Relaxed structures from a DFT study of these cases:
- interstitial Cl in Al2Lu (Fd-3m)
- Cl on Lu's site in Al2Lu (Fd-3m)
- off-center Cl on Al's site in Al2Lu (Fd-3m)

They can include metastable forms and reference structures, such as a clean host or a free molecule. Learned potentials proposed many of the starting structures, and made any amorphous part.

A periodic cell (Al128ClLu64), relaxed in r2SCAN:
193
Lattice="0 -15.4073 0 -15.4073 0 0 0 0 -15.4073" pbc="T T T"
Al -12.805 -12.805 -14.809
Al -10.306 -10.306 -14.809
Al -6.689 -6.689 -14.468
Al -1.015 -1.015 -14.468
Al -14.564 -14.564 -14.396
Al -6.755 -14.434 -14.442
Al -4.822 -12.514 -14.443
Al -2.881 -10.597 -14.443
Al -0.949 -8.677 -14.442
Al -8.547 -8.547 -14.396
Al -14.434 -6.755 -14.442
Al -12.514 -4.822 -14.443
Al -4.802 -4.802 -14.444
Al -10.597 -2.881 -14.443
Al -2.902 -2.902 -14.444
Al -8.677 -0.949 -14.442
Lu -1.962 -13.499 -13.477
Lu -9.666 -13.445 -13.454
Lu -13.445 -9.666 -13.454
Lu -5.742 -9.612 -13.477
Lu -1.916 -5.788 -13.48
Lu -9.612 -5.742 -13.477
Lu -13.499 -1.962 -13.477
Lu -5.788 -1.916 -13.48
Cl -11.556 -11.556 -13.417
Al -12.598 -14.508 -12.513
Al -4.831 -14.444 -12.515
Al -14.508 -12.598 -12.513
Al -6.751 -12.511 -12.512
Al -0.952 -10.6 -12.512
Al -8.603 -10.513 -12.513
Al -2.873 -8.667 -12.515
Al -10.513 -8.603 -12.513
Al -12.511 -6.751 -12.512
Al -4.794 -6.729 -12.518
Al -14.444 -4.831 -12.515
Al -6.729 -4.794 -12.518
Al -8.667 -2.873 -12.515
Al -0.974 -2.91 -12.518
Al -10.6 -0.952 -12.512
Al -2.91 -0.974 -12.518
Lu -7.715 -15.396 -11.554
Lu -3.852 -11.556 -11.55
Lu -15.396 -7.715 -11.554
Lu -11.556 -3.852 -11.55
Lu -3.852 -3.852 -11.555
Lu -7.656 -7.656 -11.541
Lu -0.047 -0.047 -11.541
Lu -11.556 -11.556 -11.012
Al -10.599 -14.448 -10.569
Al -2.905 -14.449 -10.589
Al -8.663 -12.512 -10.569
Al -0.977 -12.531 -10.583
Al -14.448 -10.599 -10.569
Al -6.727 -10.58 -10.583
Al -12.512 -8.663 -10.569
Al -4.799 -8.662 -10.589
Al -10.58 -6.727 -10.583
Al -2.878 -6.742 -10.59
Al -8.662 -4.799 -10.589
Al -0.962 -4.826 -10.59
Al -14.449 -2.905 -10.589
Al -6.742 -2.878 -10.59
Al -12.531 -0.977 -10.583
Al -4.826 -0.962 -10.59
Lu -13.527 -13.527 -9.605
Lu -5.782 -13.479 -9.626
Lu -9.584 -9.584 -9.605
Lu -1.922 -9.632 -9.626
Lu -13.479 -5.782 -9.626
Lu -5.766 -5.766 -9.625
Lu -9.632 -1.922 -9.626
Lu -1.937 -1.937 -9.625
Al -8.654 -14.457 -8.655
Al -0.981 -14.458 -8.661
Al -2.897 -12.524 -8.66
Al -4.807 -10.587 -8.66
Al -14.457 -8.654 -8.655
Al -6.723 -8.653 -8.661
Al -8.653 -6.723 -8.661
Al -0.964 -6.739 -8.66
Al -10.587 -4.807 -8.66
Al -2.888 -4.816 -8.667
Al -12.524 -2.897 -8.66
Al -4.816 -2.888 -8.667
Al -14.458 -0.981 -8.661
Al -6.739 -0.964 -8.66
Al -10.546 -12.565 -8.515
Al -12.565 -10.546 -8.515
Lu -0.009 -11.562 -7.692
Lu -7.694 -11.549 -7.692
Lu -11.549 -7.694 -7.692
Lu -3.847 -7.7 -7.703
Lu -0.003 -3.857 -7.703
Lu -7.7 -3.847 -7.703
Lu -11.562 -0.009 -7.692
Lu -3.857 -0.003 -7.703
Al -14.456 -14.456 -6.741
Al -6.737 -14.448 -6.735
Al -12.531 -12.531 -6.707
Al -4.815 -12.518 -6.739
Al -10.58 -10.58 -6.707
Al -2.889 -10.593 -6.739
Al -8.655 -8.655 -6.741
Al -0.966 -8.663 -6.735
Al -14.448 -6.737 -6.735
Al -6.731 -6.731 -6.739
Al -12.518 -4.815 -6.739
Al -4.812 -4.812 -6.741
Al -10.593 -2.889 -6.739
Al -2.892 -2.892 -6.741
Al -8.663 -0.966 -6.735
Al -0.973 -0.973 -6.739
Lu -9.619 -13.492 -5.763
Lu -1.934 -13.487 -5.78
Lu -13.492 -9.619 -5.763
Lu -5.769 -9.624 -5.78
Lu -9.624 -5.769 -5.78
Lu -1.927 -5.777 -5.776
Lu -13.487 -1.934 -5.78
Lu -5.777 -1.927 -5.776
Al -12.524 -14.463 -4.825
Al -4.818 -14.447 -4.816
Al -14.463 -12.524 -4.825
Al -6.732 -12.518 -4.816
Al -8.648 -10.587 -4.825
Al -0.972 -10.593 -4.816
Al -2.886 -8.664 -4.816
Al -10.587 -8.648 -4.825
Al -12.518 -6.732 -4.816
Al -4.806 -6.735 -4.817
Al -14.447 -4.818 -4.816
Al -6.735 -4.806 -4.817
Al -8.664 -2.886 -4.816
Al -0.968 -2.897 -4.817
Al -10.593 -0.972 -4.816
Al -2.897 -0.968 -4.817
Lu -11.556 -11.556 -3.877
Lu -3.852 -11.556 -3.851
Lu -7.683 -7.683 -3.863
Lu -0.003 -7.701 -3.855
Lu -11.556 -3.852 -3.851
Lu -3.852 -3.852 -3.857
Lu -7.701 -0.003 -3.855
Lu -0.02 -0.02 -3.863
Al -2.9 -14.45 -2.892
Al -10.596 -14.449 -2.899
Al -8.662 -12.515 -2.899
Al -0.979 -12.523 -2.895
Al -14.449 -10.596 -2.899
Al -6.724 -10.588 -2.895
Al -12.515 -8.662 -2.899
Al -4.803 -8.661 -2.892
Al -10.588 -6.724 -2.895
Al -2.881 -6.742 -2.892
Al -8.661 -4.803 -2.892
Al -0.961 -4.823 -2.892
Al -14.45 -2.9 -2.892
Al -6.742 -2.881 -2.892
Al -12.523 -0.979 -2.895
Al -4.823 -0.961 -2.892
Lu -13.522 -13.522 -2.037
Lu -9.589 -9.589 -2.037
Lu -5.781 -13.48 -1.926
Lu -1.923 -9.631 -1.926
Lu -13.48 -5.781 -1.926
Lu -5.762 -5.762 -1.933
Lu -9.631 -1.923 -1.926
Lu -1.942 -1.942 -1.933
Al -0.991 -14.466 -0.977
Al -8.672 -14.439 -0.969
Al -10.594 -12.517 -1.024
Al -2.897 -12.524 -0.964
Al -12.517 -10.594 -1.024
Al -4.807 -10.587 -0.964
Al -14.439 -8.672 -0.969
Al -6.713 -8.645 -0.977
Al -8.645 -6.713 -0.977
Al -0.955 -6.748 -0.965
Al -10.587 -4.807 -0.964
Al -2.887 -4.817 -0.964
Al -12.524 -2.897 -0.964
Al -4.817 -2.887 -0.964
Al -14.466 -0.991 -0.977
Al -6.748 -0.955 -0.965
Lu -0.025 -11.562 -0.01
Lu -7.678 -11.549 -0.01
Lu -11.549 -7.678 -0.01
Lu -3.836 -7.699 -0.005
Lu -0.005 -3.868 -0.005
Lu -7.699 -3.836 -0.005
Lu -11.562 -0.025 -0.01
Lu -3.868 -0.005 -0.005

A periodic cell (Al128ClLu63), relaxed in r2SCAN:
192
Lattice="0 -15.4073 0 -15.4073 0 0 0 0 -15.4073" pbc="T T T"
Lu -11.553 -15.395 -15.395
Lu -15.395 -11.553 -15.395
Lu -7.716 -11.558 -15.395
Lu -11.558 -7.716 -15.395
Al -12.594 -12.594 -14.551
Al -10.517 -10.517 -14.551
Al -14.489 -14.489 -14.489
Al -8.622 -8.622 -14.489
Al -6.724 -6.724 -14.461
Al -0.98 -0.98 -14.461
Al -6.762 -14.433 -14.433
Al -4.825 -12.52 -14.449
Al -2.879 -10.591 -14.449
Al -0.942 -8.678 -14.433
Al -14.433 -6.762 -14.433
Al -12.52 -4.825 -14.449
Al -4.81 -4.81 -14.442
Al -10.591 -2.879 -14.449
Al -2.894 -2.894 -14.442
Al -8.678 -0.942 -14.433
Lu -1.957 -13.497 -13.497
Lu -5.747 -9.614 -13.497
Lu -1.919 -5.784 -13.481
Lu -9.614 -5.747 -13.497
Lu -13.497 -1.957 -13.497
Lu -5.784 -1.919 -13.481
Lu -9.809 -13.302 -13.302
Lu -13.302 -9.809 -13.302
Al -12.594 -14.551 -12.594
Al -14.551 -12.594 -12.594
Al -8.56 -10.517 -12.594
Al -10.517 -8.56 -12.594
Al -4.825 -14.449 -12.52
Al -6.752 -12.519 -12.519
Al -0.952 -10.592 -12.519
Al -2.879 -8.662 -12.52
Al -12.519 -6.752 -12.519
Al -4.812 -6.738 -12.519
Al -14.449 -4.825 -12.52
Al -6.738 -4.812 -12.519
Al -8.662 -2.879 -12.52
Al -0.966 -2.892 -12.519
Al -10.592 -0.952 -12.519
Al -2.892 -0.966 -12.519
Lu -15.395 -15.395 -11.553
Lu -7.716 -15.395 -11.558
Cl -11.556 -11.556 -11.556
Lu -3.852 -11.556 -11.556
Lu -15.395 -7.716 -11.558
Lu -7.716 -7.716 -11.553
Lu -11.556 -3.852 -11.556
Lu -3.852 -3.852 -11.556
Al -2.879 -14.449 -10.591
Al -0.952 -12.519 -10.592
Al -6.752 -10.592 -10.592
Al -4.825 -8.662 -10.591
Al -10.592 -6.752 -10.592
Al -2.892 -6.738 -10.592
Al -8.662 -4.825 -10.591
Al -0.966 -4.812 -10.592
Al -14.449 -2.879 -10.591
Al -6.738 -2.892 -10.592
Al -12.519 -0.952 -10.592
Al -4.812 -0.966 -10.592
Al -10.517 -14.551 -10.517
Al -8.56 -12.594 -10.517
Al -14.551 -10.517 -10.517
Al -12.594 -8.56 -10.517
Lu -13.302 -13.302 -9.809
Lu -9.809 -9.809 -9.809
Lu -5.747 -13.497 -9.614
Lu -1.957 -9.614 -9.614
Lu -5.784 -5.784 -9.63
Lu -13.497 -5.747 -9.614
Lu -9.614 -1.957 -9.614
Lu -1.919 -1.919 -9.63
Al -0.942 -14.433 -8.678
Al -2.879 -12.52 -8.662
Al -4.825 -10.591 -8.662
Al -6.762 -8.678 -8.678
Al -8.678 -6.762 -8.678
Al -10.591 -4.825 -8.662
Al -2.894 -4.81 -8.669
Al -12.52 -2.879 -8.662
Al -4.81 -2.894 -8.669
Al -14.433 -0.942 -8.678
Al -8.622 -14.489 -8.622
Al -10.517 -12.594 -8.56
Al -12.594 -10.517 -8.56
Al -14.489 -8.622 -8.622
Al -0.98 -6.724 -8.65
Al -6.724 -0.98 -8.65
Lu -11.558 -15.395 -7.716
Lu -15.395 -11.558 -7.716
Lu -7.716 -11.553 -7.716
Lu -11.553 -7.716 -7.716
Lu -3.857 -7.697 -7.697
Lu -7.697 -3.857 -7.697
Lu -0.006 -3.847 -7.697
Lu -3.847 -0.006 -7.697
Al -14.433 -14.433 -6.762
Al -12.519 -12.519 -6.752
Al -10.592 -10.592 -6.752
Al -8.678 -8.678 -6.762
Al -6.724 -14.461 -6.724
Al -4.812 -12.519 -6.738
Al -2.892 -10.592 -6.738
Al -0.98 -8.65 -6.724
Al -14.461 -6.724 -6.724
Al -6.749 -6.749 -6.749
Al -12.519 -4.812 -6.738
Al -4.816 -4.816 -6.743
Al -10.592 -2.892 -6.738
Al -2.888 -2.888 -6.743
Al -8.65 -0.98 -6.724
Al -0.955 -0.955 -6.749
Lu -1.919 -13.481 -5.784
Lu -5.784 -9.63 -5.784
Lu -9.63 -5.784 -5.784
Lu -1.937 -5.766 -5.766
Lu -13.481 -1.919 -5.784
Lu -5.766 -1.937 -5.766
Lu -9.614 -13.497 -5.747
Lu -13.497 -9.614 -5.747
Al -12.52 -14.449 -4.825
Al -4.81 -14.442 -4.81
Al -14.449 -12.52 -4.825
Al -6.738 -12.519 -4.812
Al -8.662 -10.591 -4.825
Al -0.966 -10.592 -4.812
Al -10.591 -8.662 -4.825
Al -2.894 -8.669 -4.81
Al -12.519 -6.738 -4.812
Al -4.816 -6.743 -4.816
Al -14.442 -4.81 -4.81
Al -6.743 -4.816 -4.816
Al -8.669 -2.894 -4.81
Al -0.961 -2.888 -4.816
Al -10.592 -0.966 -4.812
Al -2.888 -0.961 -4.816
Lu -11.556 -11.556 -3.852
Lu -3.852 -11.556 -3.852
Lu -7.697 -7.697 -3.857
Lu -11.556 -3.852 -3.852
Lu -3.852 -3.852 -3.852
Lu -0.006 -0.006 -3.857
Lu -0.006 -7.697 -3.847
Lu -7.697 -0.006 -3.847
Al -10.591 -14.449 -2.879
Al -2.894 -14.442 -2.894
Al -8.662 -12.52 -2.879
Al -0.966 -12.519 -2.892
Al -14.449 -10.591 -2.879
Al -6.738 -10.592 -2.892
Al -12.52 -8.662 -2.879
Al -4.81 -8.669 -2.894
Al -10.592 -6.738 -2.892
Al -2.888 -6.743 -2.888
Al -8.669 -4.81 -2.894
Al -0.961 -4.816 -2.888
Al -14.442 -2.894 -2.894
Al -6.743 -2.888 -2.888
Al -12.519 -0.966 -2.892
Al -4.816 -0.961 -2.888
Lu -13.497 -13.497 -1.957
Lu -9.614 -9.614 -1.957
Lu -5.784 -13.481 -1.919
Lu -1.919 -9.63 -1.919
Lu -13.481 -5.784 -1.919
Lu -5.766 -5.766 -1.937
Lu -9.63 -1.919 -1.919
Lu -1.937 -1.937 -1.937
Al -0.98 -14.461 -0.98
Al -10.592 -12.519 -0.952
Al -2.892 -12.519 -0.966
Al -12.519 -10.592 -0.952
Al -4.812 -10.592 -0.966
Al -6.724 -8.65 -0.98
Al -8.65 -6.724 -0.98
Al -0.955 -6.749 -0.955
Al -10.592 -4.812 -0.966
Al -2.888 -4.816 -0.961
Al -12.519 -2.892 -0.966
Al -4.816 -2.888 -0.961
Al -14.461 -0.98 -0.98
Al -6.749 -0.955 -0.955
Al -8.678 -14.433 -0.942
Al -14.433 -8.678 -0.942
Lu -3.847 -7.697 -0.006
Lu -0.006 -3.857 -0.006
Lu -7.697 -3.847 -0.006
Lu -3.857 -0.006 -0.006

A periodic cell (Al127ClLu64), relaxed in r2SCAN:
192
Lattice="0 -15.4073 0 -15.4073 0 0 0 0 -15.4073" pbc="T T T"
Lu -11.551 -7.697 -15.402
Lu -15.397 -3.855 -15.397
Cl -14.88 -13.749 -14.88
Al -0.973 -1.015 -14.455
Al -6.735 -14.445 -14.45
Al -4.811 -12.515 -14.446
Al -10.562 -10.564 -14.445
Al -2.89 -10.584 -14.445
Al -8.653 -8.659 -14.438
Al -0.974 -8.619 -14.435
Al -14.437 -6.728 -14.437
Al -6.734 -6.737 -14.445
Al -12.508 -4.82 -14.439
Al -4.817 -4.817 -14.445
Al -10.586 -2.894 -14.442
Al -2.885 -2.889 -14.444
Al -8.66 -0.968 -14.445
Al -12.41 -12.427 -14.338
Lu -9.626 -13.49 -13.485
Lu -1.932 -13.474 -13.507
Lu -13.472 -9.625 -13.472
Lu -5.773 -9.627 -13.482
Lu -9.623 -5.778 -13.478
Lu -1.923 -5.781 -13.477
Lu -13.461 -1.977 -13.461
Lu -5.777 -1.923 -13.483
Al -12.538 -14.461 -12.538
Al -4.811 -14.446 -12.522
Al -6.736 -12.519 -12.521
Al -8.65 -10.585 -12.515
Al -0.954 -10.592 -12.527
Al -10.578 -8.655 -12.51
Al -2.89 -8.664 -12.515
Al -12.511 -6.74 -12.511
Al -4.812 -6.738 -12.515
Al -14.439 -4.82 -12.508
Al -6.735 -4.814 -12.515
Al -8.66 -2.891 -12.515
Al -0.971 -2.905 -12.502
Al -10.583 -0.975 -12.508
Al -2.881 -0.966 -12.512
Al -14.338 -12.427 -12.41
Lu -3.849 -11.556 -11.559
Lu -15.402 -7.697 -11.551
Lu -7.696 -7.7 -11.553
Lu -3.853 -3.859 -11.551
Lu -7.701 -0.002 -11.56
Lu -11.519 -11.529 -11.519
Lu -11.546 -3.857 -11.546
Lu 0 -0.028 -11.506
Al -10.608 -14.439 -10.608
Al -2.884 -14.445 -10.602
Al -8.663 -12.523 -10.594
Al -0.969 -12.518 -10.61
Al -14.445 -10.564 -10.562
Al -6.736 -10.593 -10.592
Al -12.51 -8.655 -10.578
Al -4.814 -8.666 -10.591
Al -10.586 -6.737 -10.586
Al -2.888 -6.744 -10.587
Al -8.661 -4.814 -10.589
Al -0.962 -4.821 -10.586
Al -14.442 -2.894 -10.586
Al -6.738 -2.891 -10.592
Al -12.508 -0.975 -10.583
Al -4.815 -0.965 -10.596
Lu -13.485 -13.49 -9.626
Lu -5.778 -13.482 -9.635
Lu -9.62 -9.623 -9.62
Lu -1.928 -9.631 -9.63
Lu -13.478 -5.778 -9.623
Lu -5.776 -5.779 -9.627
Lu -9.627 -1.926 -9.627
Lu -1.929 -1.931 -9.626
Al -8.67 -14.446 -8.67
Al -0.967 -14.446 -8.666
Al -10.594 -12.523 -8.663
Al -2.892 -12.519 -8.672
Al -4.814 -10.593 -8.668
Al -14.438 -8.659 -8.653
Al -6.739 -8.668 -8.666
Al -8.664 -6.74 -8.664
Al -0.962 -6.744 -8.664
Al -10.589 -4.814 -8.661
Al -2.89 -4.819 -8.666
Al -12.515 -2.891 -8.66
Al -4.816 -2.891 -8.669
Al -14.445 -0.968 -8.66
Al -6.743 -0.965 -8.67
Al -12.515 -10.585 -8.65
Lu -7.704 -11.558 -7.704
Lu 0 -11.559 -7.7
Lu -11.553 -7.7 -7.696
Lu -3.853 -7.705 -7.704
Lu -7.705 -3.853 -7.705
Lu 0 -3.853 -7.699
Lu -11.56 -0.002 -7.701
Lu -3.855 -0.003 -7.712
Al -6.752 -14.442 -6.752
Al -14.45 -14.445 -6.735
Al -12.521 -12.519 -6.736
Al -4.818 -12.52 -6.748
Al -10.592 -10.593 -6.736
Al -2.892 -10.593 -6.743
Al -8.666 -8.668 -6.739
Al -0.963 -8.668 -6.741
Al -14.445 -6.737 -6.734
Al -6.74 -6.742 -6.74
Al -12.515 -4.814 -6.735
Al -4.817 -4.817 -6.743
Al -10.592 -2.891 -6.738
Al -2.892 -2.892 -6.744
Al -8.67 -0.965 -6.743
Al -0.966 -0.964 -6.739
Lu -9.635 -13.482 -5.778
Lu -1.93 -13.482 -5.787
Lu -13.482 -9.627 -5.773
Lu -5.78 -9.629 -5.78
Lu -9.627 -5.779 -5.776
Lu -1.926 -5.778 -5.781
Lu -13.483 -1.923 -5.777
Lu -5.788 -1.931 -5.788
Al -4.835 -14.454 -4.835
Al -12.522 -14.446 -4.811
Al -14.446 -12.515 -4.811
Al -6.748 -12.52 -4.818
Al -8.668 -10.593 -4.814
Al -0.967 -10.589 -4.815
Al -10.591 -8.666 -4.814
Al -2.894 -8.663 -4.821
Al -12.515 -6.738 -4.812
Al -4.818 -6.74 -4.818
Al -14.445 -4.817 -4.817
Al -6.743 -4.817 -4.817
Al -8.669 -2.891 -4.816
Al -0.963 -2.889 -4.818
Al -10.596 -0.965 -4.815
Al -2.904 -0.972 -4.832
Lu -3.861 -11.553 -3.861
Lu -7.704 -7.705 -3.853
Lu 0 -7.695 -3.855
Lu -11.551 -3.859 -3.853
Lu -3.86 -3.856 -3.86
Lu -7.712 -0.003 -3.855
Lu -0.001 -15.405 -3.842
Lu -11.559 -11.556 -3.849
Al -10.602 -14.445 -2.884
Al -2.947 -14.432 -2.947
Al -8.672 -12.519 -2.892
Al -0.975 -12.522 -2.886
Al -14.445 -10.584 -2.89
Al -6.743 -10.593 -2.892
Al -12.515 -8.664 -2.89
Al -4.821 -8.663 -2.894
Al -10.587 -6.744 -2.888
Al -2.893 -6.736 -2.893
Al -8.666 -4.819 -2.89
Al -0.96 -4.817 -2.892
Al -14.444 -2.889 -2.885
Al -6.744 -2.892 -2.892
Al -12.512 -0.966 -2.881
Al -4.832 -0.972 -2.904
Lu -1.952 -9.597 -1.952
Lu -13.507 -13.474 -1.932
Lu -5.787 -13.482 -1.93
Lu -9.63 -9.631 -1.928
Lu -13.477 -5.781 -1.923
Lu -5.781 -5.778 -1.926
Lu -1.946 -1.965 -1.946
Lu -9.626 -1.931 -1.929
Al -1.103 -14.593 -1.103
Al -8.666 -14.446 -0.967
Al -10.61 -12.518 -0.969
Al -2.886 -12.522 -0.975
Al -12.527 -10.592 -0.954
Al -4.815 -10.589 -0.967
Al -6.741 -8.668 -0.963
Al -14.435 -8.619 -0.974
Al -8.664 -6.744 -0.962
Al -0.964 -6.724 -0.964
Al -10.586 -4.821 -0.962
Al -2.892 -4.817 -0.96
Al -12.502 -2.905 -0.971
Al -4.818 -2.889 -0.963
Al -14.455 -1.015 -0.973
Al -6.739 -0.964 -0.966
Lu -3.842 -15.405 -0.001
Lu -7.7 -11.559 0
Lu -0.044 -11.335 -0.044
Lu -3.855 -7.695 0
Lu -7.699 -3.853 0
Lu -11.506 -0.028 0
